Relaxed structures from a DFT study of interstitial Cl in amorphous In-Ga-Zn oxide (In:Ga:Zn = 2:3:1)

They can include metastable forms and reference structures, such as a clean host or a free molecule. Learned potentials proposed many of the starting structures, and made any amorphous part.

A periodic cell (ClGa36In24O102Zn12, charge -1), relaxed in r2SCAN:
175
Lattice="12.983 0 0 0 12.983 0 0 0 12.983" pbc="T T T"
O 0.195 4.244 0.002
O 2.88 11.664 0.045
O 10.397 5.604 0.071
Ga 8.92 4.441 0.218
In 2.104 9.714 0.244
Ga 4.854 12.076 0.183
Ga 9.985 9.047 0.534
O 6.657 12.323 0.491
O 5.334 10.036 0.553
In 7.619 1.117 0.827
Ga 6.223 6.297 0.814
Ga 4.958 3.331 0.871
Ga 12.027 5.34 0.927
O 0.297 12.728 0.933
Zn 1.835 3.52 1.043
Zn 7.233 10.583 1.018
O 12.598 7.136 1.162
O 4.31 0.378 1.442
O 11.697 2.309 1.437
O 8.802 3.035 1.426
O 11.299 9.876 1.519
In 2.265 12.925 1.596
O 5.64 4.847 1.711
O 6.392 7.723 1.907
O 3.111 8.888 1.9
O 9.368 0.231 1.961
In 2.158 6.876 2.033
O 9.317 8.059 1.974
Ga 4.928 8.831 1.998
O 0.765 10.008 1.982
Zn 12.2 11.518 2.027
O 1.705 1.868 2.178
Ga 10.138 1.924 2.184
O 1.522 4.911 2.398
Ga 12.391 8.585 2.378
O 4.214 2.848 2.478
Ga 12.88 1.628 2.621
O 11.552 5.085 2.702
O 6.863 1.709 2.75
O 8.318 5.477 2.816
Ga 5.134 1.156 2.924
O 7.838 10.636 2.917
In 10.072 6.447 3.329
O 3.823 6.597 3.274
Ga 9.087 12.04 3.324
O 12.284 0.049 3.364
O 2.505 11.825 3.43
In 7.89 3.497 3.532
Zn 7.159 6.933 3.525
O 0.874 7.831 3.458
Ga 9.386 9.225 3.455
Ga 1.753 10.075 3.549
Ga 0.132 4.57 3.569
In 4.562 4.68 3.573
O 11.174 8.302 3.84
O 5.277 9.255 3.768
O 5.426 12.184 3.824
O 9.779 2.392 3.934
O 0.192 2.842 4.044
O 10.256 10.779 3.955
Ga 6.369 10.668 4.099
Zn 2.275 2.343 4.156
O 4.069 1.203 4.504
O 8.31 8.184 4.59
O 6.082 3.732 4.66
O 0.328 10.667 4.742
Ga 3.782 12.33 4.681
O 8.502 12.897 4.837
In 4.19 7.816 4.983
O 2.62 9.27 4.961
O 3.329 3.821 5.112
O 0.4 5.5 5.143
O 5.999 6.442 5.05
Ga 0.964 7.317 5.212
Zn 11.596 9.809 5.249
Ga 9.778 1.19 5.31
In 0.067 12.723 5.299
O 8.444 4.456 5.417
O 1.574 1.125 5.602
Cl 10.653 6.17 5.782
O 6.929 10.574 5.846
In 5.21 2.299 5.999
O 2.56 6.784 5.989
O 11.167 0.271 6.063
Ga 6.845 5.061 6.17
O 0.059 8.481 6.347
Ga 7.513 12.246 6.317
Ga 2.792 5.001 6.404
In 7.13 8.273 6.358
O 3.499 11.679 6.372
Ga 9.746 3.921 6.6
In 1.635 10.159 6.605
O 6.502 0.765 6.704
O 9.166 2.159 6.717
Ga 12.799 4.694 6.711
O 11.589 3.361 6.849
O 5.058 8.479 6.821
O 10.691 10.455 6.921
Ga 1.842 2.058 7.161
O 1.485 3.919 7.212
O 0.485 11.743 7.212
O 6.223 3.638 7.314
O 3.678 1.691 7.417
O 7.391 6.448 7.4
Ga 10.632 12.217 7.537
O 4.035 5.433 7.667
O 8.76 12.448 7.699
Zn 4.619 10.171 7.806
Ga 3.82 12.865 7.832
O 12.931 6.106 7.926
Ga 12.28 7.845 7.925
O 7.992 9.164 8.111
O 2.788 9.313 8.15
In 7.952 1.434 8.209
O 9.606 4.644 8.23
O 10.487 7.869 8.231
Ga 9.787 9.562 8.242
Zn 9.143 6.482 8.268
O 5.284 11.895 8.429
O 0.739 1.495 8.489
In 4.061 7.391 8.485
In 11.683 2.165 8.668
Ga 0.639 12.615 8.843
O 11.618 12.982 8.88
In 5.116 4.234 8.985
O 2.574 12.435 9.081
O 12.838 9.085 9.165
O 9.66 2.045 9.447
O 5.25 9.073 9.456
In 0.665 5.434 9.736
Ga 7.089 9.402 9.669
O 10.024 10.442 9.806
O 6.816 1.05 9.866
Zn 8.945 4.067 9.878
O 2.333 7.068 9.862
O 12.467 3.69 9.963
In 1.766 9.082 9.992
O 6.949 4.145 10.126
O 5.006 6.136 10.066
Ga 6.016 12.398 10.054
O 4.407 2.724 10.264
O 9.116 6.209 10.334
O 7.249 11.078 10.442
O 0.661 11.738 10.546
O 2.293 4.535 10.571
In 7.03 6.191 10.807
In 11.805 9.948 10.845
Zn 2.86 11.837 10.914
Zn 6.244 2.48 11.023
O 12.308 6.447 10.966
O 7.128 8.269 11.133
Ga 2.901 2.932 11.243
Ga 9.842 1.781 11.284
O 4.714 12.397 11.332
Ga 10.52 6.62 11.422
O 3.243 9.682 11.364
In 9.096 11.535 11.446
O 11.668 1.621 11.517
Ga 12.89 3.019 11.628
In 3.363 6.045 11.572
O 9.292 3.466 11.697
In 5.16 8.908 11.675
O 1.455 1.959 11.808
O 0.586 9.261 11.846
O 10.705 8.372 11.966
O 11.125 11.519 12.035
In 12.681 12.873 11.997
O 8.808 0.541 12.069
Zn 0.267 7.408 12.326
O 4.947 7.01 12.628
O 7.549 5.598 12.765
O 6.201 2.424 12.903
O 3.457 3.857 12.856
O 2.117 7.064 12.925
O 8.693 10.163 12.941

A periodic cell (ClGa36In24O102Zn12, charge -1), relaxed in HSE06:
175
Lattice="12.983 0 0 0 12.983 0 0 0 12.983" pbc="T T T"
O 0.173 4.223 0.008
O 10.391 5.577 0.065
O 2.897 11.668 0.059
Ga 8.909 4.428 0.21
In 2.102 9.741 0.248
Ga 4.849 12.088 0.181
O 5.342 10.029 0.546
O 6.649 12.328 0.476
Ga 9.988 9.048 0.557
In 7.61 1.114 0.811
Ga 6.208 6.293 0.811
Ga 4.957 3.33 0.878
Ga 12.022 5.334 0.927
O 0.33 12.681 0.894
Zn 1.833 3.534 1.045
Zn 7.23 10.593 1.011
O 12.551 7.136 1.153
O 8.805 3.031 1.423
O 4.308 0.379 1.456
O 11.693 2.279 1.469
O 11.307 9.87 1.535
In 2.267 12.935 1.598
O 5.639 4.845 1.708
O 6.378 7.708 1.909
O 3.118 8.869 1.855
O 9.353 0.219 1.967
In 2.171 6.875 2.034
O 9.317 8.057 1.991
Ga 4.928 8.829 1.987
O 0.775 9.992 1.993
Zn 12.231 11.515 2.017
O 1.699 1.868 2.175
Ga 10.124 1.904 2.184
O 1.488 4.932 2.382
Ga 12.388 8.571 2.385
O 4.219 2.862 2.489
O 6.867 1.701 2.72
Ga 12.886 1.651 2.659
O 11.547 5.085 2.7
Ga 5.137 1.177 2.923
O 8.328 5.47 2.855
O 7.817 10.635 2.918
In 10.08 6.436 3.326
O 3.82 6.59 3.263
Ga 9.064 12.028 3.324
O 12.343 0.041 3.359
O 0.864 7.808 3.445
O 2.506 11.832 3.428
In 7.902 3.481 3.534
Zn 7.151 6.926 3.533
Ga 9.367 9.21 3.472
Ga 0.127 4.591 3.573
In 4.615 4.697 3.596
Ga 1.74 10.099 3.561
O 11.162 8.292 3.847
O 5.263 9.248 3.761
O 5.425 12.176 3.835
O 9.77 2.37 3.933
O 10.222 10.763 3.967
Zn 2.309 2.364 4.145
O 0.211 2.869 4.053
Ga 6.354 10.658 4.1
O 4.096 1.205 4.511
O 6.104 3.66 4.63
O 8.259 8.205 4.601
Ga 3.786 12.34 4.676
O 0.323 10.669 4.752
O 8.503 12.894 4.838
O 5.938 6.35 4.998
In 4.182 7.807 4.967
O 2.604 9.264 4.952
O 3.354 3.846 5.104
O 0.36 5.52 5.149
Ga 0.961 7.32 5.202
Zn 11.586 9.812 5.245
Ga 9.776 1.182 5.316
In 0.088 12.725 5.298
O 8.436 4.414 5.435
O 1.584 1.128 5.579
Cl 10.62 6.163 5.778
O 6.919 10.586 5.847
O 2.559 6.775 5.948
O 11.175 0.249 6.03
In 5.24 2.293 6.007
Ga 6.85 5.074 6.152
Ga 7.516 12.253 6.311
Ga 2.805 5.007 6.401
In 7.132 8.324 6.379
O 0.076 8.474 6.358
O 3.509 11.676 6.362
Ga 9.738 3.907 6.621
In 1.635 10.149 6.602
O 6.544 0.784 6.731
O 9.195 2.134 6.745
Ga 12.806 4.696 6.717
O 5.056 8.467 6.802
O 11.587 3.378 6.876
O 10.71 10.447 6.937
Ga 1.857 2.059 7.136
O 1.491 3.913 7.173
O 0.509 11.742 7.205
O 6.15 3.714 7.283
O 7.408 6.484 7.339
O 3.687 1.681 7.39
Ga 10.664 12.213 7.515
O 3.969 5.468 7.717
O 8.787 12.419 7.682
Zn 4.61 10.177 7.798
Ga 3.827 12.864 7.816
O 12.93 6.098 7.946
Ga 12.287 7.84 7.929
O 7.997 9.177 8.127
In 8.015 1.367 8.244
O 9.576 4.643 8.237
O 10.493 7.872 8.217
O 2.778 9.317 8.153
Zn 9.142 6.485 8.257
Ga 9.794 9.563 8.251
O 5.287 11.904 8.428
O 0.747 1.497 8.454
In 4.053 7.416 8.496
In 11.704 2.167 8.666
Ga 0.662 12.626 8.831
O 11.638 0.008 8.853
In 5.112 4.283 8.982
O 2.588 12.447 9.063
O 12.837 9.065 9.191
O 9.689 2.036 9.459
O 5.247 9.09 9.45
Ga 7.081 9.421 9.676
In 0.644 5.436 9.761
O 10.021 10.414 9.825
O 6.824 1.053 9.868
Zn 8.927 4.071 9.887
O 2.335 7.093 9.875
O 12.479 3.674 9.97
In 1.765 9.092 10.001
O 6.935 4.177 10.122
O 5.015 6.171 10.065
Ga 6.014 12.405 10.055
O 4.4 2.776 10.244
O 9.105 6.22 10.341
O 7.26 11.096 10.436
O 0.701 11.779 10.545
O 2.276 4.57 10.598
In 7.027 6.206 10.825
In 11.783 9.893 10.862
Zn 2.851 11.875 10.915
Zn 6.226 2.5 11.007
O 12.298 6.448 10.983
O 7.101 8.281 11.129
Ga 2.907 2.966 11.242
Ga 9.857 1.775 11.293
O 4.711 12.405 11.33
Ga 10.509 6.609 11.436
O 3.237 9.675 11.374
O 11.677 1.608 11.543
In 9.104 11.523 11.455
Ga 12.904 3 11.632
In 3.355 6.077 11.561
O 9.27 3.447 11.696
In 5.146 8.908 11.676
O 1.477 1.971 11.784
O 0.59 9.269 11.854
O 10.686 8.359 11.987
O 11.136 11.492 12.009
In 12.67 12.847 11.987
O 8.833 0.526 12.073
Zn 0.272 7.412 12.341
O 4.945 7.01 12.616
O 7.544 5.598 12.771
O 6.192 2.424 12.895
O 3.46 3.846 12.864
O 2.105 7.024 12.937
O 8.707 10.171 12.956
